Relaxed structures from a DFT study of one Zr atom on free-standing graphene with a single C vacancy whose 3 rim atoms are replaced by N

They can include metastable forms and reference structures, such as a clean host or a free molecule. Learned potentials proposed many of the starting structures, and made any amorphous part.

A slab (C68N3Zr, net moment 1 μB), relaxed in r2SCAN+rVV10:
72
Lattice="14.7285 0 0 -7.3642 12.7552 0 0 0 14" pbc="T T F"
N -0.018 1.485 6.052
C -1.198 2.148 6.496
C 1.173 2.143 6.526
C -1.227 3.557 6.623
C 1.216 3.563 6.608
C -0.001 4.282 6.583
C 2.397 1.388 6.717
C 12.319 1.398 6.718
C -2.453 4.253 6.736
C 2.444 4.255 6.707
C -0.001 5.681 6.663
C 2.45 5.674 6.73
C -1.231 6.386 6.725
C 1.228 6.388 6.71
C 7.365 0.003 6.815
C 9.816 0.004 6.804
C 4.89 1.416 6.827
C 7.361 1.42 6.827
C 9.83 1.418 6.818
C 3.649 2.11 6.78
C 6.125 2.126 6.827
C 8.594 2.127 6.827
C 11.07 2.116 6.785
C 3.667 3.534 6.752
C 6.129 3.541 6.821
C 8.589 3.542 6.827
C 11.052 3.536 6.77
C 4.897 4.245 6.793
C 7.359 4.25 6.833
C 9.819 4.248 6.807
C -2.456 5.672 6.757
C 4.905 5.668 6.803
C 7.36 5.669 6.845
C 9.815 5.667 6.82
C 3.681 6.379 6.78
C 6.134 6.38 6.842
C 11.045 6.376 6.803
C -3.682 7.793 6.822
C -1.227 7.797 6.766
C 1.227 7.8 6.754
C 3.682 7.798 6.802
C -2.456 8.501 6.81
C 0.001 8.508 6.768
C 2.455 8.505 6.791
C 4.911 8.507 6.847
C -2.449 9.918 6.838
C 0.002 9.924 6.794
C 2.452 9.921 6.814
C -1.224 10.632 6.817
C 1.226 10.633 6.8
C -1.225 12.046 6.821
C 1.227 12.05 6.804
C 3.673 12.043 6.831
C -2.452 12.754 6.836
C 8.585 6.379 6.85
C 6.139 7.801 6.873
C 8.583 7.8 6.88
C 7.361 8.523 6.92
C 9.817 8.5 6.86
C -4.9 9.91 6.89
C 4.903 9.923 6.875
C -3.67 10.621 6.883
C 3.674 10.624 6.851
C -3.666 12.038 6.881
C -4.902 12.716 6.886
C 4.903 12.719 6.852
C 7.361 9.955 6.99
C -6.114 10.633 6.985
C 6.116 10.655 6.979
N -6.06 11.985 7.092
N 6.064 12.014 7.084
Zr 0.065 0.652 7.948

A slab (C68N3Zr), relaxed in r2SCAN+rVV10:
72
Lattice="14.7285 0 0 -7.3642 12.7552 0 0 0 14" pbc="T T F"
C 7.362 0.004 6.038
C -1.231 6.378 6.044
C 1.229 6.377 6.033
C 3.684 6.376 6.049
C -1.23 7.793 6.014
C 1.226 7.793 6.005
C -2.457 8.501 6.04
C -0.002 8.502 5.999
C 2.452 8.498 6.029
C -0.002 9.921 6
C -1.228 10.631 6.023
C 1.221 10.63 6.023
C -1.227 12.049 6.04
C 1.222 12.048 6.044
C 4.917 0.005 6.103
C 9.807 0.003 6.114
C 4.903 1.42 6.131
C 7.365 1.42 6.065
C 9.826 1.418 6.144
C 6.133 2.129 6.087
C 8.595 2.128 6.095
C 3.681 3.538 6.138
C 6.137 3.545 6.091
C 8.592 3.544 6.101
C 4.91 4.25 6.092
C 9.82 4.248 6.109
C 2.461 4.257 6.117
C 7.365 4.253 6.091
C 12.268 4.254 6.138
C -2.458 5.668 6.072
C -0.001 5.671 6.069
C 2.457 5.67 6.053
C 4.912 5.669 6.074
C 7.364 5.671 6.105
C 9.817 5.669 6.092
C 6.14 6.382 6.103
C 8.587 6.383 6.113
C 11.042 6.376 6.07
C -3.685 7.794 6.07
C 3.68 7.791 6.054
C 4.905 8.494 6.125
C 9.818 8.499 6.137
C -2.452 9.919 6.061
C 2.448 9.917 6.058
C 3.668 2.119 6.21
C 11.064 2.114 6.227
C 11.05 3.535 6.158
C -1.231 3.556 6.22
C 1.234 3.562 6.204
C 0 4.266 6.17
C 6.14 7.803 6.155
C 8.586 7.804 6.163
C 7.362 8.527 6.236
C -4.899 9.913 6.216
C 4.89 9.904 6.216
C -3.67 10.623 6.161
C 3.662 10.618 6.167
C -3.664 12.043 6.191
C 3.658 12.04 6.209
C 2.43 1.405 6.375
C 12.303 1.396 6.393
C -1.21 2.164 6.419
C 1.22 2.17 6.404
C 7.36 9.959 6.4
C -6.093 10.629 6.421
C 6.083 10.613 6.433
C -4.875 12.724 6.4
C 4.865 12.717 6.427
N 0.012 1.576 6.696
N -5.99 11.978 6.696
N 5.975 11.955 6.736
Zr 7.351 12.752 8.001

A slab (C68N3Zr, net moment 1 μB), relaxed in r2SCAN+rVV10:
72
Lattice="14.7285 0 0 -7.3642 12.7552 0 0 0 14" pbc="T T F"
N 6.066 12.025 6.054
C 6.094 10.666 6.533
C 4.904 12.716 6.5
C 4.886 9.92 6.624
C 3.655 10.614 6.603
C 3.67 12.038 6.636
C 12.312 1.387 6.713
C 3.675 7.795 6.748
C 2.446 8.497 6.731
C 4.901 8.51 6.722
C 2.444 9.915 6.686
C 7.36 9.983 6.718
C 1.218 10.627 6.744
C 2.454 12.753 6.747
C 7.365 0.002 6.811
C 7.364 1.421 6.822
C 9.827 1.415 6.771
C -1.199 2.149 6.841
C 6.131 2.13 6.848
C 8.594 2.127 6.806
C 11.066 2.11 6.78
C 6.135 3.546 6.842
C 8.59 3.545 6.821
C 11.051 3.533 6.808
C -1.229 3.552 6.819
C 2.452 4.248 6.846
C 9.819 4.248 6.818
C 0 4.261 6.844
C 4.906 4.252 6.841
C 7.363 4.256 6.829
C 12.269 4.252 6.793
C -2.458 5.667 6.795
C -0.002 5.67 6.814
C 2.452 5.666 6.809
C 4.907 5.672 6.808
C 7.362 5.676 6.818
C 9.815 5.669 6.818
C -1.232 6.376 6.798
C 1.226 6.375 6.799
C 3.68 6.377 6.791
C 6.136 6.39 6.796
C 8.585 6.386 6.822
C 11.044 6.375 6.806
C -3.681 7.792 6.815
C -1.229 7.79 6.798
C 1.223 7.792 6.77
C 6.137 7.811 6.759
C 8.583 7.811 6.823
C -4.907 8.5 6.83
C -2.456 8.498 6.817
C -0.004 8.499 6.781
C 7.361 8.539 6.781
C -2.45 9.916 6.84
C -0.002 9.919 6.782
C -1.226 10.63 6.819
C -1.226 12.047 6.828
C 1.224 12.045 6.772
C 4.91 0.003 6.858
C 4.9 1.421 6.876
C 3.663 2.118 6.914
C 1.222 3.547 6.869
C 3.677 3.537 6.87
C -4.894 9.91 6.875
C -6.1 10.641 6.881
C -3.669 10.623 6.879
C -3.669 12.043 6.885
C 2.423 1.402 6.982
C 1.195 2.13 6.969
C -4.902 12.733 6.978
N -0.009 1.495 7.073
N -6.046 12.01 7.087
Zr 6.833 12.377 7.946

A slab (C68N3Zr, net moment 1 μB), relaxed in r2SCAN+rVV10:
72
Lattice="14.7285 0 0 -7.3642 12.7552 0 0 0 14" pbc="T T F"
N 5.377 12.577 5.821
Zr 7.111 12.174 6.564
C 12.093 0.142 6.921
N -0.035 1.476 7.414
C 12.248 1.483 7.477
C 3.649 12.065 7.467
C -1.231 2.159 7.551
C 3.711 10.655 7.616
C 9.815 0.004 7.73
C 1.165 2.102 7.686
C 4.967 9.943 7.733
C 2.398 1.369 7.849
C 9.81 1.429 7.803
C 11.044 2.147 7.778
C 1.217 3.524 7.806
C -1.229 3.551 7.811
C 0.001 4.251 7.849
C 2.491 9.934 7.796
C 6.209 10.621 7.758
C 3.643 2.09 7.919
C 8.592 2.121 7.95
C 3.671 3.514 7.909
C 2.451 4.229 7.885
C 0.015 5.664 7.948
C 2.465 5.656 7.913
C 1.246 6.373 7.937
C 3.695 6.373 7.924
C 1.257 7.795 7.945
C 3.708 7.796 7.887
C 2.484 8.51 7.877
C 4.938 8.519 7.885
C 1.253 10.63 7.88
C 1.236 12.044 7.885
C 4.891 1.401 7.996
C 7.358 1.41 7.983
C 6.124 2.112 8.003
C 6.131 3.531 8.006
C 8.59 3.538 8.035
C 11.046 3.548 7.965
C -2.452 4.249 7.957
C 4.904 4.232 7.965
C 4.916 5.655 7.968
C -1.21 6.368 8.033
C 6.144 6.368 8.023
C 6.158 7.792 7.993
C 0.026 8.498 8.004
C 0.029 9.915 7.992
C 7.401 9.903 7.993
C -1.215 12.037 8.042
C -4.914 12.692 8.014
C -2.447 12.741 8.047
C 0.007 12.749 7.98
C 7.362 4.239 8.052
C 9.819 4.243 8.064
C -2.437 5.659 8.062
C 7.369 5.657 8.081
C 9.831 5.655 8.133
C -3.664 6.358 8.14
C 8.603 6.358 8.136
C -1.2 7.784 8.072
C 8.616 7.77 8.145
C -2.425 8.485 8.142
C 7.397 8.481 8.056
C -2.418 9.902 8.141
C -6.058 10.597 8.105
C -1.199 10.619 8.067
N -6.055 11.961 8.07
C -3.663 12.021 8.093
C -3.653 7.771 8.172
C -4.878 8.468 8.179
C -4.858 9.879 8.172
C -3.643 10.604 8.162

A slab (C68N3Zr, net moment 0.9 μB), relaxed in r2SCAN+rVV10:
72
Lattice="14.7285 0 0 -7.3642 12.7552 0 0 0 14" pbc="T T F"
Zr -6.825 12.398 6.051
N -0.013 1.495 6.921
N 6.037 12.007 6.889
C 12.288 1.399 7.002
C -1.214 2.13 7.017
C 4.89 12.73 7
C 9.803 0 7.124
C 9.812 1.419 7.104
C 1.183 2.148 7.13
C 8.579 2.127 7.13
C 11.047 2.115 7.067
C -1.24 3.547 7.109
C 6.121 3.542 7.147
C 8.577 3.543 7.132
C 11.034 3.535 7.109
C 1.213 3.553 7.141
C 4.892 4.245 7.144
C 9.805 4.249 7.135
C 12.259 4.247 7.133
C -0.017 4.26 7.126
C 7.348 4.253 7.141
C 4.897 5.667 7.143
C 6.126 6.383 7.144
C 6.129 7.809 7.146
C 4.891 8.498 7.14
C 2.435 9.915 7.138
C 4.879 9.908 7.1
C 3.654 10.621 7.096
C 6.084 10.638 7.095
C 3.656 12.041 7.093
C 7.347 -0.001 7.173
C 4.883 1.412 7.204
C 7.348 1.418 7.157
C 3.644 2.107 7.189
C 6.116 2.123 7.168
C 3.66 3.53 7.153
C 2.443 4.251 7.164
C -2.469 5.666 7.171
C -0.014 5.67 7.158
C 2.442 5.667 7.165
C 7.349 5.673 7.15
C 9.804 5.67 7.169
C -1.243 6.374 7.18
C 1.215 6.375 7.169
C 3.668 6.373 7.156
C 8.575 6.388 7.177
C 11.031 6.376 7.19
C -3.692 7.794 7.235
C -1.239 7.791 7.213
C 1.214 7.79 7.176
C 3.665 7.79 7.152
C 8.574 7.809 7.216
C -0.012 8.498 7.201
C 2.44 8.496 7.156
C 7.35 8.536 7.192
C -0.013 9.917 7.205
C -1.234 10.625 7.245
C 1.21 10.628 7.165
C -1.24 12.043 7.215
C 1.211 12.045 7.157
C -2.472 12.749 7.236
C 2.398 1.384 7.264
C -2.463 8.496 7.256
C 9.81 8.509 7.258
C -2.46 9.913 7.303
C 7.351 9.98 7.258
C -3.687 12.034 7.348
C -4.904 9.92 7.359
C -3.672 10.612 7.385
C -6.113 10.665 7.448
C -4.925 12.712 7.48
N -6.087 12.022 7.949
